Relaxed structures from a DFT study of interstitial B at the coincidence interface of RuAl(110) with Si-terminated 3C-SiC(111)

They can include metastable forms and reference structures, such as a clean host or a free molecule. Learned potentials proposed many of the starting structures, and made any amorphous part.

A slab (Al78BC80Ru78Si80, net moment 13.3 μB), relaxed in r2SCAN with the first 66 atoms held:
317
Lattice="-8.9482 8.4365 0 -5.9655 -12.6547 0 0 0 33.66" pbc="T T F"
Si -3.815 -3.89 14.043
Si -0.074 -0.059 14.044
Si -10.504 2.497 14.022
Si -5.266 -9.76 14.102
Si -7.515 -7.658 14.121
Si -4.512 -6.818 14.068
Si -9.772 -5.571 14.098
Si -6.78 -4.674 14.054
Si -11.979 -3.455 14.092
Si -9.026 -2.583 14.074
Si -6.049 -1.75 14.074
Si -3.044 -0.958 14.117
Si -11.249 -0.465 14.066
Si -8.294 0.38 14.081
Si -5.274 1.254 14.079
Si -2.323 2.077 14.072
Si -7.533 3.328 14.097
Si -4.564 4.195 14.066
Si -9.776 5.386 14.07
Si -6.815 6.277 14.053
C -4.012 -8.504 14.644
C -8.513 -4.281 14.636
C -10.742 -2.168 14.622
C -6.299 4.602 14.642
C -7.003 -9.369 14.675
C -9.242 -7.257 14.709
C -3.278 -5.556 14.661
C -11.516 -5.171 14.701
C -5.529 -3.414 14.696
C -2.553 -2.675 14.686
C -7.768 -1.312 14.749
C -4.812 -0.457 14.726
C -10.011 0.809 14.672
C -7.011 1.589 14.706
C -4.04 2.533 14.726
C -9.258 3.713 14.658
C -8.579 6.693 14.696
C -6.235 -6.356 14.803
C -13.73 -3.068 14.751
C -1.851 0.372 14.762
Ru -6.372 -0.106 16.366
Ru -6.388 -4.475 16.504
Ru -9.369 -4.341 16.546
Ru -3.488 -0.151 16.487
Ru -0.463 -0.214 16.475
Ru -9.481 -8.559 16.567
Ru -6.478 -8.618 16.611
Ru -12.351 -4.352 16.628
Ru -3.326 -4.41 16.563
Ru -9.439 -0.077 16.608
Al -11.008 1.851 16.601
Al -7.975 -6.51 16.725
Al -10.937 -6.439 16.668
Al -4.968 -2.362 16.663
Al -13.923 -2.303 16.742
Al -2.024 -2.256 16.685
Al -10.909 -2.214 16.676
Al -7.884 -2.237 16.699
Ru -12.575 -0.149 16.739
Al -7.847 1.945 16.654
Al -4.851 2.02 16.721
Ru -6.439 4.141 16.685
Al -7.944 6.161 16.658
Al -7.885 -10.7 16.758
Al -4.991 -6.472 16.762
Ru -9.382 3.953 16.754
Si -8.824 -8.865 4.754
Si -10.451 -8.421 6.513
Si -7.661 -7.633 6.507
Si -4.596 -6.768 6.491
Si -6.884 -4.688 6.527
Si -3.844 -3.815 6.496
Si -9.05 -2.62 6.529
Si -6.073 -1.712 6.5
Si -3.09 -0.858 6.489
Si -11.295 -0.425 6.515
Si -0.113 -0.039 6.485
Si -8.308 0.376 6.505
Si -2.369 2.189 6.502
Si -10.543 2.511 6.495
Si -7.558 3.343 6.49
Si -9.789 5.46 6.499
Si -6.766 6.299 6.51
Si -5.352 -9.698 6.573
Si -5.305 1.274 6.589
Si -11.985 -3.437 6.85
B -9.777 -5.514 7.016
C -4.077 -8.459 7.125
C -6.345 -6.385 7.074
C -3.336 -5.514 7.101
C -11.381 -5.135 7.113
C -8.666 -4.361 7.137
C -5.597 -3.419 7.107
C -13.744 -2.999 7.079
C -2.583 -2.551 7.112
C -10.781 -2.131 7.109
C -7.812 -1.329 7.126
C -4.818 -0.447 7.124
C -1.844 0.439 7.061
C -10.038 0.813 7.121
C -7.063 1.649 7.122
C -9.29 3.766 7.113
C -6.277 4.596 7.069
C -8.52 6.724 7.118
C -7.052 -9.29 7.216
C -9.347 -7.031 7.196
C -4.082 2.524 7.222
Si -4.073 -8.463 9.034
Si -6.318 -6.375 9.011
Si -3.327 -5.52 9.003
Si -5.564 -3.415 9.01
Si -2.583 -2.565 9.012
Si -7.791 -1.305 9.026
Si -4.812 -0.455 9.03
Si -1.839 0.401 9
Si -10.035 0.813 9.022
Si -7.053 1.653 9.029
Si -9.291 3.758 9.013
Si -6.299 4.595 9.006
Si -8.547 6.708 9.02
Si -7.046 -9.305 9.072
Si -9.294 -7.187 9.074
Si -11.515 -5.11 9.083
Si -8.549 -4.268 9.056
Si -13.767 -2.986 9.053
Si -10.774 -2.139 9.071
Si -4.073 2.499 9.079
C -5.064 -5.112 9.619
C -13.263 -4.682 9.642
C -2.078 -4.26 9.627
C -7.294 -2.999 9.644
C -4.316 -2.151 9.642
C -12.515 -1.728 9.648
C -1.335 -1.297 9.63
C -9.523 -0.882 9.64
C -11.769 1.227 9.634
C -8.785 2.066 9.64
C -8.036 5.014 9.629
C -6.549 -11.012 9.65
C -8.782 -8.887 9.683
C -5.797 -8.051 9.672
C -11.036 -6.797 9.675
C -8.033 -5.948 9.685
C -10.277 -3.835 9.685
C -6.545 -0.04 9.651
C -3.559 0.798 9.666
C -5.81 2.914 9.659
Si -5.051 -5.115 11.524
Si -2.075 -4.267 11.525
Si -7.285 -2.998 11.548
Si -4.311 -2.158 11.544
Si -1.334 -1.317 11.543
Si -9.523 -0.885 11.547
Si -11.763 1.214 11.534
Si -8.777 2.059 11.54
Si -8.042 5.002 11.54
Si -6.543 -11.008 11.555
Si -8.778 -8.887 11.579
Si -5.788 -8.061 11.572
Si -11.035 -6.797 11.567
Si -8.026 -5.955 11.574
Si -13.263 -4.685 11.552
Si -10.272 -3.841 11.586
Si -12.504 -1.734 11.562
Si -6.542 -0.035 11.555
Si -3.557 0.796 11.564
Si -5.803 2.918 11.553
C -3.811 -3.852 12.139
C -11.251 -0.472 12.145
C -10.515 2.473 12.133
C -9.775 5.426 12.149
C -5.284 -9.769 12.177
C -7.511 -7.634 12.207
C -4.545 -6.795 12.166
C -9.774 -5.545 12.187
C -6.773 -4.694 12.163
C -12.016 -3.436 12.177
C -9.006 -2.575 12.17
C -6.039 -1.732 12.172
C -3.067 -0.902 12.198
C -0.091 -0.048 12.16
C -8.275 0.368 12.166
C -5.286 1.229 12.177
C -2.31 2.059 12.177
C -7.531 3.309 12.172
C -4.552 4.175 12.164
C -6.812 6.278 12.159
Ru -6.447 -10.722 18.744
Al -7.957 -8.584 18.705
Ru -12.399 -6.478 18.74
Ru -3.459 -6.505 18.741
Ru -9.441 -6.445 18.728
Al -13.895 -4.377 18.742
Al -7.913 -4.359 18.678
Al -4.936 -4.379 18.679
Ru -9.408 -2.261 18.696
Ru -6.423 -2.257 18.671
Ru -12.41 -2.235 18.726
Ru -3.475 -2.239 18.698
Al -10.872 -0.156 18.744
Al -4.962 -0.154 18.696
Al -1.944 -0.173 18.728
Al -7.914 -0.147 18.703
Ru -3.437 1.927 18.742
Ru -9.437 1.999 18.668
Ru -6.419 1.953 18.695
Al -4.901 4.068 18.748
Ru -9.422 6.147 18.677
Al -5.021 -8.594 18.825
Ru -6.464 -6.477 18.766
Al -10.94 -4.346 18.76
Al -10.988 4.078 18.791
Al -7.885 4.072 18.831
Ru -9.41 -8.59 20.84
Al -10.912 -6.474 20.849
Ru -9.415 -4.358 20.834
Ru -6.439 -4.362 20.813
Ru -3.485 -4.37 20.842
Al -13.9 -2.26 20.849
Al -10.907 -2.254 20.83
Al -7.923 -2.253 20.816
Al -4.956 -2.255 20.826
Al -1.97 -2.267 20.822
Ru -3.459 -0.161 20.834
Ru -0.471 -0.166 20.834
Ru -9.411 -0.14 20.825
Ru -6.439 -0.149 20.814
Al -10.907 1.961 20.832
Al -7.936 1.963 20.815
Al -4.944 1.952 20.841
Ru -9.432 4.066 20.849
Al -7.931 6.165 20.834
Al -7.93 -10.716 20.86
Ru -6.474 -8.595 20.869
Al -7.95 -6.469 20.854
Al -4.954 -6.486 20.856
Ru -12.411 -4.372 20.852
Ru -12.401 -0.147 20.855
Ru -6.416 4.06 20.859
Al -10.908 -4.366 22.946
Al -7.927 -4.367 22.94
Al -4.962 -4.372 22.948
Ru -9.419 -2.257 22.947
Ru -6.443 -2.258 22.948
Ru -3.461 -2.264 22.948
Al -4.952 -0.153 22.939
Al -1.968 -0.156 22.944
Al -10.907 -0.149 22.942
Al -7.928 -0.148 22.937
Al -10.921 4.065 22.945
Al -7.93 4.067 22.945
Ru -6.439 -10.701 22.965
Al -7.943 -8.59 22.972
Al -4.953 -8.588 22.952
Ru -12.406 -6.478 22.959
Ru -9.425 -6.475 22.964
Ru -6.446 -6.479 22.961
Ru -3.456 -6.478 22.958
Al -13.902 -4.373 22.952
Ru -12.403 -2.26 22.955
Ru -9.42 1.959 22.95
Ru -6.441 1.957 22.951
Ru -3.46 1.954 22.961
Al -4.938 4.068 22.957
Ru -9.427 6.172 22.951
Ru -12.404 -4.368 25.043
Ru -9.42 -4.368 25.044
Ru -6.443 -4.369 25.046
Ru -3.458 -4.369 25.041
Ru -12.405 -0.15 25.044
Ru -9.422 -0.152 25.039
Ru -6.441 -0.153 25.041
Ru -3.461 -0.153 25.043
Ru -0.478 -0.152 25.046
Ru -9.423 4.067 25.043
Ru -6.442 4.068 25.045
Al -7.934 -10.697 25.064
Ru -9.427 -8.588 25.058
Ru -6.44 -8.589 25.054
Al -10.915 -6.478 25.064
Al -7.933 -6.479 25.066
Al -4.952 -6.478 25.06
Al -13.896 -2.261 25.063
Al -10.911 -2.261 25.056
Al -7.931 -2.26 25.054
Al -4.951 -2.262 25.053
Al -1.969 -2.261 25.055
Al -10.912 1.958 25.057
Al -7.93 1.957 25.055
Al -4.952 1.956 25.059
Al -7.934 6.177 25.059
Al -7.932 -8.587 27.139
Al -4.946 -8.588 27.133
Al -13.897 -4.368 27.128
Al -10.914 -4.371 27.128
Al -7.932 -4.372 27.132
Al -4.948 -4.37 27.128
Al -10.911 -0.152 27.126
Al -7.933 -0.153 27.125
Al -4.952 -0.151 27.128
Al -1.969 -0.15 27.129
Ru -9.423 1.959 27.149
Al -10.916 4.068 27.125
Al -7.934 4.068 27.128
Al -4.954 4.066 27.136
Ru -6.439 -10.695 27.158
Ru -12.409 -6.479 27.155
Ru -9.426 -6.479 27.16
Ru -6.439 -6.477 27.159
Ru -3.455 -6.48 27.151
Ru -12.403 -2.261 27.153
Ru -9.421 -2.262 27.152
Ru -6.441 -2.262 27.151
Ru -3.461 -2.26 27.151
Ru -6.444 1.954 27.152
Ru -3.459 1.957 27.158
Ru -9.426 6.178 27.151

A slab (Al78BC80Ru78Si80, net moment 19.1 μB), relaxed in r2SCAN with the first 66 atoms held:
317
Lattice="-8.9482 8.4365 0 -5.9655 -12.6547 0 0 0 33.66" pbc="T T F"
Si -3.815 -3.89 14.043
Si -0.074 -0.059 14.044
Si -10.504 2.497 14.022
Si -5.266 -9.76 14.102
Si -7.515 -7.658 14.121
Si -4.512 -6.818 14.068
Si -9.772 -5.571 14.098
Si -6.78 -4.674 14.054
Si -11.979 -3.455 14.092
Si -9.026 -2.583 14.074
Si -6.049 -1.75 14.074
Si -3.044 -0.958 14.117
Si -11.249 -0.465 14.066
Si -8.294 0.38 14.081
Si -5.274 1.254 14.079
Si -2.323 2.077 14.072
Si -7.533 3.328 14.097
Si -4.564 4.195 14.066
Si -9.776 5.386 14.07
Si -6.815 6.277 14.053
C -4.012 -8.504 14.644
C -8.513 -4.281 14.636
C -10.742 -2.168 14.622
C -6.299 4.602 14.642
C -7.003 -9.369 14.675
C -9.242 -7.257 14.709
C -3.278 -5.556 14.661
C -11.516 -5.171 14.701
C -5.529 -3.414 14.696
C -2.553 -2.675 14.686
C -7.768 -1.312 14.749
C -4.812 -0.457 14.726
C -10.011 0.809 14.672
C -7.011 1.589 14.706
C -4.04 2.533 14.726
C -9.258 3.713 14.658
C -8.579 6.693 14.696
C -6.235 -6.356 14.803
C -13.73 -3.068 14.751
C -1.851 0.372 14.762
Ru -6.372 -0.106 16.366
Ru -6.388 -4.475 16.504
Ru -9.369 -4.341 16.546
Ru -3.488 -0.151 16.487
Ru -0.463 -0.214 16.475
Ru -9.481 -8.559 16.567
Ru -6.478 -8.618 16.611
Ru -12.351 -4.352 16.628
Ru -3.326 -4.41 16.563
Ru -9.439 -0.077 16.608
Al -11.008 1.851 16.601
Al -7.975 -6.51 16.725
Al -10.937 -6.439 16.668
Al -4.968 -2.362 16.663
Al -13.923 -2.303 16.742
Al -2.024 -2.256 16.685
Al -10.909 -2.214 16.676
Al -7.884 -2.237 16.699
Ru -12.575 -0.149 16.739
Al -7.847 1.945 16.654
Al -4.851 2.02 16.721
Ru -6.439 4.141 16.685
Al -7.944 6.161 16.658
Al -7.885 -10.7 16.758
Al -4.991 -6.472 16.762
Ru -9.382 3.953 16.754
B -4.071 2.501 5.538
Si -5.345 -9.701 6.495
Si -7.56 -7.608 6.495
Si -4.584 -6.765 6.503
Si -9.775 -5.521 6.508
Si -6.807 -4.662 6.512
Si -3.832 -3.817 6.502
Si -9.021 -2.559 6.51
Si -6.062 -1.701 6.503
Si -3.09 -0.873 6.493
Si -11.297 -0.418 6.5
Si -0.134 -0.039 6.501
Si -8.296 0.399 6.497
Si -5.275 1.286 6.536
Si -2.408 2.101 6.537
Si -10.545 2.509 6.497
Si -7.567 3.348 6.488
Si -4.56 4.136 6.538
Si -9.808 5.452 6.504
Si -6.834 6.28 6.502
Si -12.04 -3.396 6.846
C -7.08 -9.312 7.106
C -4.083 -8.467 7.119
C -9.298 -7.217 7.114
C -6.313 -6.357 7.129
C -3.329 -5.513 7.113
C -11.532 -5.101 7.097
C -8.547 -4.253 7.132
C -5.563 -3.396 7.122
C -13.782 -2.98 7.087
C -2.585 -2.56 7.125
C -10.78 -2.134 7.09
C -7.796 -1.292 7.129
C -4.812 -0.433 7.109
C -1.855 0.404 7.11
C -10.034 0.814 7.116
C -7.037 1.662 7.096
C -9.294 3.764 7.117
C -6.3 4.598 7.103
C -8.556 6.717 7.125
C -4.074 2.505 7.363
Si -7.062 -9.308 9.026
Si -4.074 -8.468 9.026
Si -9.286 -7.214 9.031
Si -6.307 -6.364 9.03
Si -3.325 -5.519 9.014
Si -8.535 -4.256 9.038
Si -5.556 -3.407 9.023
Si -2.583 -2.567 9.023
Si -7.786 -1.297 9.028
Si -4.81 -0.447 9.026
Si -1.846 0.389 9.028
Si -10.034 0.813 9.018
Si -7.043 1.657 9.017
Si -9.292 3.756 9.017
Si -6.308 4.593 9.021
Si -8.555 6.705 9.031
Si -11.527 -5.104 9.06
Si -13.776 -2.983 9.055
Si -10.773 -2.139 9.059
Si -4.068 2.498 9.15
C -6.557 -11.005 9.64
C -5.805 -8.061 9.649
C -11.026 -6.793 9.64
C -5.057 -5.104 9.636
C -13.269 -4.681 9.642
C -2.076 -4.261 9.634
C -7.288 -2.992 9.649
C -4.312 -2.143 9.646
C -12.514 -1.731 9.643
C -1.337 -1.304 9.648
C -9.524 -0.883 9.635
C -6.542 -0.035 9.649
C -11.771 1.223 9.631
C -8.78 2.064 9.632
C -8.041 5.014 9.639
C -8.771 -8.885 9.698
C -8.043 -5.95 9.653
C -10.275 -3.839 9.656
C -3.561 0.789 9.698
C -5.816 2.916 9.683
Si -5.049 -5.112 11.531
Si -13.264 -4.685 11.55
Si -2.075 -4.268 11.531
Si -7.284 -2.996 11.549
Si -4.31 -2.155 11.549
Si -9.524 -0.886 11.544
Si -11.764 1.212 11.533
Si -8.776 2.057 11.537
Si -8.044 5.002 11.546
Si -6.546 -11.003 11.552
Si -8.77 -8.882 11.584
Si -5.791 -8.066 11.562
Si -11.028 -6.795 11.552
Si -8.032 -5.955 11.56
Si -10.27 -3.843 11.573
Si -12.502 -1.735 11.559
Si -1.335 -1.32 11.554
Si -6.541 -0.033 11.555
Si -3.558 0.79 11.582
Si -5.809 2.919 11.565
C -3.81 -3.85 12.143
C -11.251 -0.474 12.143
C -10.515 2.471 12.132
C -5.283 -9.77 12.173
C -7.508 -7.629 12.205
C -4.547 -6.799 12.161
C -9.773 -5.544 12.179
C -6.777 -4.695 12.157
C -12.014 -3.437 12.171
C -9.008 -2.576 12.164
C -6.039 -1.73 12.173
C -3.066 -0.904 12.208
C -0.092 -0.045 12.158
C -8.275 0.367 12.164
C -5.287 1.229 12.184
C -2.31 2.06 12.181
C -7.535 3.309 12.178
C -4.55 4.178 12.16
C -9.775 5.424 12.156
C -6.808 6.277 12.152
Ru -6.447 -10.724 18.744
Al -7.957 -8.585 18.705
Ru -12.399 -6.479 18.741
Ru -3.459 -6.507 18.741
Ru -9.441 -6.446 18.728
Al -13.895 -4.379 18.741
Al -7.914 -4.361 18.678
Al -4.936 -4.38 18.679
Ru -9.408 -2.262 18.696
Ru -6.423 -2.259 18.671
Ru -12.41 -2.237 18.726
Ru -3.474 -2.24 18.698
Al -10.872 -0.157 18.744
Al -4.962 -0.155 18.696
Al -1.944 -0.175 18.728
Al -7.914 -0.148 18.703
Ru -3.437 1.926 18.742
Ru -9.437 1.998 18.668
Ru -6.419 1.952 18.695
Al -4.901 4.067 18.748
Ru -9.422 6.146 18.677
Al -5.022 -8.596 18.825
Ru -6.464 -6.479 18.766
Al -10.94 -4.347 18.76
Al -10.988 4.076 18.791
Al -7.885 4.071 18.831
Ru -9.41 -8.592 20.84
Al -10.912 -6.477 20.849
Ru -9.415 -4.36 20.834
Ru -6.44 -4.364 20.813
Ru -3.485 -4.372 20.842
Al -13.9 -2.263 20.849
Al -10.907 -2.256 20.83
Al -7.923 -2.256 20.816
Al -4.957 -2.257 20.826
Al -1.97 -2.269 20.822
Ru -6.439 -0.151 20.814
Ru -3.459 -0.163 20.834
Ru -0.471 -0.169 20.834
Ru -9.411 -0.143 20.825
Al -4.944 1.95 20.841
Al -10.907 1.959 20.832
Al -7.936 1.961 20.814
Ru -9.432 4.064 20.849
Al -7.931 6.163 20.834
Al -7.93 -10.719 20.86
Ru -6.474 -8.597 20.869
Al -7.95 -6.471 20.853
Al -4.954 -6.489 20.856
Ru -12.411 -4.375 20.852
Ru -12.401 -0.15 20.855
Ru -6.416 4.058 20.859
Al -10.908 -4.37 22.946
Al -7.927 -4.37 22.94
Al -4.962 -4.375 22.948
Ru -9.419 -2.261 22.947
Ru -6.443 -2.262 22.948
Ru -3.461 -2.268 22.948
Al -10.907 -0.153 22.942
Al -7.928 -0.152 22.936
Al -4.952 -0.156 22.939
Al -1.968 -0.159 22.944
Al -10.921 4.061 22.945
Al -7.93 4.063 22.945
Ru -6.439 -10.705 22.965
Al -7.943 -8.594 22.972
Al -4.953 -8.591 22.952
Ru -12.407 -6.481 22.959
Ru -9.425 -6.478 22.964
Ru -6.446 -6.483 22.961
Ru -3.456 -6.482 22.958
Al -13.902 -4.376 22.952
Ru -12.404 -2.264 22.954
Ru -9.42 1.956 22.95
Ru -6.441 1.954 22.951
Ru -3.46 1.951 22.96
Al -4.938 4.065 22.957
Ru -9.427 6.168 22.951
Ru -12.404 -4.373 25.043
Ru -9.42 -4.373 25.044
Ru -6.443 -4.373 25.046
Ru -3.458 -4.374 25.041
Ru -12.405 -0.155 25.044
Ru -9.422 -0.157 25.039
Ru -6.441 -0.157 25.041
Ru -3.461 -0.158 25.043
Ru -0.478 -0.157 25.046
Ru -9.423 4.062 25.043
Ru -6.442 4.063 25.045
Al -7.934 -10.702 25.064
Ru -9.427 -8.593 25.058
Ru -6.44 -8.594 25.054
Al -10.915 -6.482 25.064
Al -7.933 -6.483 25.066
Al -4.952 -6.483 25.059
Al -13.896 -2.266 25.062
Al -10.911 -2.265 25.055
Al -7.931 -2.264 25.054
Al -4.951 -2.266 25.053
Al -1.969 -2.265 25.055
Al -10.912 1.954 25.057
Al -7.931 1.953 25.055
Al -4.952 1.952 25.059
Al -7.934 6.173 25.059
Al -7.932 -8.592 27.139
Al -4.946 -8.593 27.133
Al -13.897 -4.373 27.128
Al -10.914 -4.376 27.128
Al -7.932 -4.376 27.132
Al -4.948 -4.375 27.128
Al -10.911 -0.157 27.126
Al -7.933 -0.158 27.125
Al -4.952 -0.156 27.127
Al -1.969 -0.155 27.129
Ru -9.423 1.954 27.149
Al -10.916 4.063 27.125
Al -7.934 4.063 27.128
Al -4.954 4.061 27.136
Ru -6.439 -10.7 27.158
Ru -12.409 -6.484 27.155
Ru -9.426 -6.484 27.16
Ru -6.439 -6.482 27.159
Ru -3.455 -6.485 27.151
Ru -12.403 -2.266 27.153
Ru -9.421 -2.267 27.152
Ru -6.441 -2.267 27.151
Ru -3.461 -2.265 27.151
Ru -6.444 1.949 27.152
Ru -3.459 1.952 27.158
Ru -9.426 6.173 27.151
